Relaxed structures from a DFT study of interstitial W in SiC (P63mc)

They can include metastable forms and reference structures, such as a clean host or a free molecule. Learned potentials proposed many of the starting structures, and made any amorphous part.

A periodic cell (C48Si48W, charge +5, net moment 1 μB), relaxed in DD-RSH-CAM:
97
Lattice="0 0 10.0772 9.2335 5.3309 0 0 10.6619 0" pbc="T T T"
C 4.735 2.733 1.815
C 1.532 7.874 1.838
C 7.585 8.051 1.838
C 0.01 0.006 1.906
C 1.519 2.64 1.91
C 3.078 5.307 1.889
C 6.165 5.342 1.887
C 4.59 7.996 1.887
C 9.22 10.638 1.887
C 3.046 10.657 1.909
C 6.135 10.674 1.889
C 7.709 13.329 1.888
Si 3.234 1.867 2.004
Si 9.034 7.174 2.339
Si 1.496 9.568 2.338
Si 7.665 4.425 2.533
Si 1.531 4.473 2.535
Si 4.629 4.475 2.518
Si 3.091 7.071 2.52
Si 6.106 7.103 2.518
Si 4.639 9.751 2.535
Si 7.669 9.803 2.52
Si 6.19 12.432 2.518
Si 9.205 12.398 2.518
W 1.72 0.993 3.558
C 4.606 4.439 4.407
C 7.666 4.426 4.414
C 1.532 4.495 4.418
C 3.082 7.113 4.408
C 6.16 7.096 4.406
C 9.221 7.1 4.404
C 4.659 9.74 4.419
C 1.526 9.767 4.405
C 7.701 9.774 4.409
C 6.147 12.43 4.406
C 9.226 12.449 4.405
C 3.117 1.8 4.523
Si 4.701 2.714 5.099
Si 3.092 5.348 5.057
Si 6.143 5.334 5.053
Si 9.118 5.264 5.139
Si 1.537 7.935 5.054
Si 4.629 7.958 5.056
Si 7.64 8.025 5.054
Si 6.178 10.665 5.057
Si 9.207 10.691 5.057
Si 7.691 13.314 5.053
Si 1.449 2.865 5.196
Si 3.206 10.484 5.196
C 3.082 5.33 6.929
C 6.156 5.336 6.925
C 1.541 7.999 6.925
C 4.617 7.988 6.929
C 7.698 7.995 6.925
C 6.157 10.665 6.929
C 9.226 10.665 6.93
C 7.699 13.324 6.925
C 1.533 2.677 6.99
C 4.625 2.67 6.955
C 9.228 5.327 6.961
C 3.085 10.65 6.99
Si 1.53 0.883 7.559
Si 3.099 3.576 7.576
Si 6.184 3.569 7.555
Si 1.539 6.205 7.552
Si 4.62 6.216 7.569
Si 7.675 6.227 7.569
Si 3.085 8.843 7.582
Si 6.144 8.891 7.552
Si 9.201 8.911 7.582
Si 4.647 11.556 7.576
Si 7.694 11.554 7.569
Si 9.231 14.194 7.569
C 1.533 0.885 9.442
C 6.196 3.576 9.43
C 1.538 6.194 9.437
C 6.133 8.896 9.437
C 3.083 3.55 9.466
C 4.616 6.215 9.459
C 7.694 6.228 9.46
C 0.007 8.879 9.46
C 3.073 8.868 9.466
C 9.216 8.888 9.466
C 4.617 11.556 9.466
C 7.691 11.551 9.459
Si 1.521 2.664 9.997
Si 4.676 2.699 9.981
Si 9.227 5.327 10.03
Si 1.533 7.953 10.022
Si 7.654 8.012 10.022
Si 3.068 10.647 9.997
Si 3.079 5.333 10.073
Si 6.155 5.338 10.072
Si 4.617 7.986 10.073
Si 6.159 10.661 10.073
Si 9.225 10.667 10.073
Si 7.701 13.322 10.072

A periodic cell (C48Si48W, charge +4, net moment 2 μB), relaxed in DD-RSH-CAM:
97
Lattice="0 0 10.0772 9.2335 5.3309 0 0 10.6619 0" pbc="T T T"
C 4.738 2.735 1.825
C 1.537 7.869 1.836
C 7.584 8.058 1.836
C 0.02 0.011 1.908
C 1.529 2.662 1.888
C 3.086 5.311 1.887
C 6.173 5.345 1.888
C 4.594 7.998 1.886
C 9.224 10.641 1.886
C 3.07 10.654 1.888
C 6.143 10.679 1.886
C 7.716 13.334 1.888
Si 3.245 1.874 2.116
Si 9.033 7.2 2.356
Si 1.519 9.554 2.356
Si 7.675 4.431 2.538
Si 1.538 4.471 2.532
Si 4.636 4.479 2.523
Si 3.096 7.071 2.522
Si 6.109 7.107 2.522
Si 4.641 9.758 2.532
Si 7.671 9.808 2.522
Si 6.197 12.437 2.522
Si 9.21 12.399 2.522
W 1.626 0.939 3.473
C 4.609 4.439 4.408
C 7.661 4.423 4.419
C 1.532 4.478 4.415
C 3.078 7.109 4.41
C 6.154 7.1 4.409
C 9.197 7.107 4.442
C 1.52 9.742 4.443
C 4.644 9.749 4.415
C 7.695 9.774 4.41
C 6.149 12.433 4.408
C 9.227 12.441 4.409
C 3.098 1.789 4.532
Si 4.669 2.696 5.079
Si 3.088 5.342 5.051
Si 6.138 5.335 5.052
Si 9.116 5.263 5.143
Si 1.536 7.943 5.06
Si 4.62 7.971 5.051
Si 7.646 8.02 5.06
Si 6.171 10.665 5.051
Si 9.214 10.676 5.052
Si 7.689 13.31 5.051
Si 1.516 2.814 5.159
Si 3.195 10.567 5.159
C 4.623 2.668 6.946
C 3.081 5.328 6.927
C 6.155 5.335 6.927
C 1.538 7.991 6.932
C 4.613 7.99 6.927
C 7.69 7.997 6.932
C 6.156 10.665 6.927
C 9.226 10.661 6.927
C 7.698 13.323 6.927
C 1.532 2.675 6.978
C 9.227 5.326 6.967
C 3.083 10.65 6.978
Si 1.536 0.886 7.56
Si 3.095 3.57 7.571
Si 6.176 3.565 7.552
Si 1.538 6.202 7.552
Si 4.618 6.217 7.564
Si 7.675 6.227 7.571
Si 3.082 8.853 7.572
Si 6.141 8.892 7.552
Si 9.208 8.903 7.572
Si 4.64 11.556 7.571
Si 7.694 11.551 7.564
Si 9.231 14.193 7.571
C 1.538 0.888 9.445
C 6.189 3.573 9.433
C 1.539 6.193 9.437
C 6.134 8.898 9.437
C 3.085 3.552 9.461
C 4.619 6.217 9.457
C 7.696 6.227 9.463
C 0.008 8.881 9.462
C 3.074 8.871 9.459
C 9.22 8.888 9.459
C 4.619 11.556 9.461
C 7.694 11.552 9.457
Si 0.002 0.001 10.037
Si 1.526 2.667 10.011
Si 4.665 2.693 9.992
Si 1.537 7.955 10.02
Si 7.658 8.015 10.021
Si 3.073 10.65 10.011
Si 3.082 5.332 10.071
Si 6.157 5.338 10.072
Si 4.615 7.989 10.071
Si 6.159 10.665 10.071
Si 9.227 10.664 10.071
Si 7.701 13.324 10.072

A periodic cell (C48Si48W, charge +2, net moment 2 μB), relaxed in DD-RSH-CAM:
97
Lattice="0 0 10.0772 9.2335 5.3309 0 0 10.6619 0" pbc="T T T"
C 4.731 2.731 1.824
C 1.532 7.846 1.825
C 7.56 8.066 1.826
C 0.004 0.003 1.912
C 1.52 2.687 1.897
C 3.085 5.306 1.886
C 6.17 5.344 1.886
C 4.593 7.989 1.885
C 3.089 10.634 1.897
C 9.215 10.644 1.886
C 6.139 10.681 1.885
C 7.714 13.333 1.886
Si 9.015 7.268 2.418
Si 1.571 9.505 2.42
Si 3.284 12.556 2.388
Si 7.686 4.438 2.534
Si 1.529 4.463 2.533
Si 4.64 4.475 2.522
Si 3.093 7.059 2.522
Si 6.105 7.105 2.521
Si 4.63 9.754 2.534
Si 7.66 9.812 2.522
Si 6.195 12.443 2.522
Si 9.206 12.396 2.521
W 1.552 0.896 3.349
C 4.623 4.444 4.41
C 7.679 4.433 4.417
C 1.538 4.469 4.418
C 3.078 7.095 4.411
C 6.145 7.11 4.41
C 1.542 9.687 4.45
C 4.64 9.759 4.418
C 7.683 9.781 4.411
C 6.161 12.444 4.41
C 9.23 12.429 4.41
C 3.137 1.811 4.465
C 9.159 7.153 4.45
Si 3.092 5.331 5.045
Si 6.152 5.339 5.045
Si 4.611 7.981 5.044
Si 6.163 10.674 5.045
Si 9.219 10.664 5.044
Si 7.7 13.32 5.045
Si 4.657 2.688 5.061
Si 1.528 2.759 5.109
Si 9.17 5.294 5.092
Si 1.538 7.946 5.058
Si 7.651 8.02 5.058
Si 3.155 10.605 5.11
C 0 0 6.947
C 4.629 2.672 6.938
C 3.084 5.324 6.924
C 6.158 5.336 6.925
C 1.539 7.98 6.937
C 4.61 7.992 6.924
C 7.681 8.004 6.936
C 6.154 10.669 6.925
C 9.227 10.658 6.925
C 7.701 13.326 6.925
C 1.535 2.669 6.956
C 3.08 10.656 6.956
Si 1.538 0.887 7.563
Si 3.091 3.56 7.563
Si 6.173 3.563 7.553
Si 1.54 6.198 7.551
Si 4.618 6.218 7.559
Si 7.687 6.226 7.562
Si 0.003 8.874 7.562
Si 3.078 8.866 7.565
Si 6.138 8.895 7.551
Si 9.217 8.893 7.565
Si 4.629 11.557 7.564
Si 7.695 11.551 7.559
C 6.181 3.568 9.436
C 1.539 6.19 9.436
C 6.13 8.899 9.436
C 1.542 0.89 9.457
C 3.083 3.551 9.455
C 4.618 6.218 9.454
C 7.698 6.224 9.458
C 0.006 8.885 9.458
C 3.072 8.879 9.456
C 9.226 8.882 9.456
C 4.617 11.555 9.455
C 7.694 11.552 9.454
Si 4.648 2.683 10.016
Si 1.536 7.957 10.02
Si 7.659 8.014 10.02
Si 0.008 0.004 10.069
Si 1.536 2.664 10.057
Si 3.082 5.325 10.071
Si 6.159 5.336 10.071
Si 4.609 7.992 10.071
Si 3.076 10.659 10.057
Si 6.153 10.668 10.071
Si 9.226 10.657 10.071
Si 7.701 13.327 10.071

A periodic cell (C48Si48W, charge +3, net moment 3 μB), relaxed in DD-RSH-CAM:
97
Lattice="0 0 10.0772 9.2335 5.3309 0 0 10.6619 0" pbc="T T T"
C 4.746 2.74 1.819
C 1.537 7.846 1.82
C 7.563 8.07 1.821
C 0.003 0.001 1.913
C 1.538 2.659 1.913
C 3.087 5.306 1.886
C 6.172 5.35 1.885
C 4.589 7.998 1.885
C 9.222 10.636 1.886
C 3.072 10.664 1.914
C 6.139 10.682 1.886
C 7.719 13.332 1.886
Si 3.299 1.904 2.371
Si 9.01 7.233 2.368
Si 1.536 9.517 2.369
Si 7.675 4.431 2.536
Si 1.537 4.461 2.536
Si 4.643 4.481 2.522
Si 3.096 7.062 2.522
Si 6.103 7.111 2.522
Si 4.632 9.762 2.536
Si 7.664 9.812 2.522
Si 6.202 12.442 2.522
Si 9.21 12.392 2.522
W 1.535 0.887 3.408
C 3.133 1.809 4.431
C 4.617 4.443 4.409
C 7.664 4.425 4.419
C 1.538 4.475 4.419
C 3.078 7.104 4.41
C 6.15 7.108 4.41
C 9.174 7.141 4.428
C 1.538 9.706 4.428
C 4.645 9.755 4.419
C 7.691 9.775 4.41
C 6.157 12.438 4.409
C 9.231 12.434 4.41
Si 3.092 5.338 5.048
Si 6.141 5.339 5.048
Si 4.615 7.979 5.048
Si 6.17 10.67 5.048
Si 9.218 10.669 5.049
Si 7.694 13.309 5.048
Si 4.659 2.689 5.059
Si 1.539 2.782 5.128
Si 9.131 5.271 5.127
Si 1.538 7.946 5.058
Si 7.651 8.02 5.058
Si 3.179 10.603 5.128
C 4.624 2.669 6.934
C 3.083 5.326 6.926
C 6.156 5.336 6.926
C 1.538 7.986 6.933
C 4.61 7.992 6.926
C 7.686 8 6.933
C 6.155 10.668 6.926
C 9.227 10.657 6.926
C 7.7 13.324 6.926
C 1.538 2.668 6.96
C 9.231 5.329 6.96
C 3.08 10.659 6.96
Si 1.54 0.888 7.565
Si 3.094 3.564 7.568
Si 6.172 3.562 7.551
Si 1.539 6.2 7.55
Si 4.617 6.219 7.563
Si 7.678 6.227 7.567
Si -0.001 8.865 7.567
Si 3.079 8.866 7.568
Si 6.139 8.894 7.55
Si 9.218 8.894 7.568
Si 7.695 11.55 7.563
Si 4.634 11.558 7.568
C 6.183 3.569 9.433
C 1.54 6.189 9.434
C 6.13 8.9 9.434
C 1.54 0.889 9.456
C 3.083 3.55 9.46
C 4.617 6.219 9.456
C 7.697 6.225 9.46
C 0.006 8.883 9.46
C 3.072 8.883 9.461
C 9.23 8.88 9.461
C 4.616 11.556 9.46
C 7.695 11.55 9.456
Si 4.653 2.686 10.011
Si 1.538 7.954 10.012
Si 7.657 8.017 10.012
Si 0.004 0.002 10.053
Si 1.539 2.66 10.053
Si 3.082 5.327 10.07
Si 6.156 5.336 10.069
Si 4.611 7.994 10.07
Si 3.074 10.664 10.054
Si 6.154 10.667 10.07
Si 9.228 10.657 10.07
Si 7.7 13.325 10.07
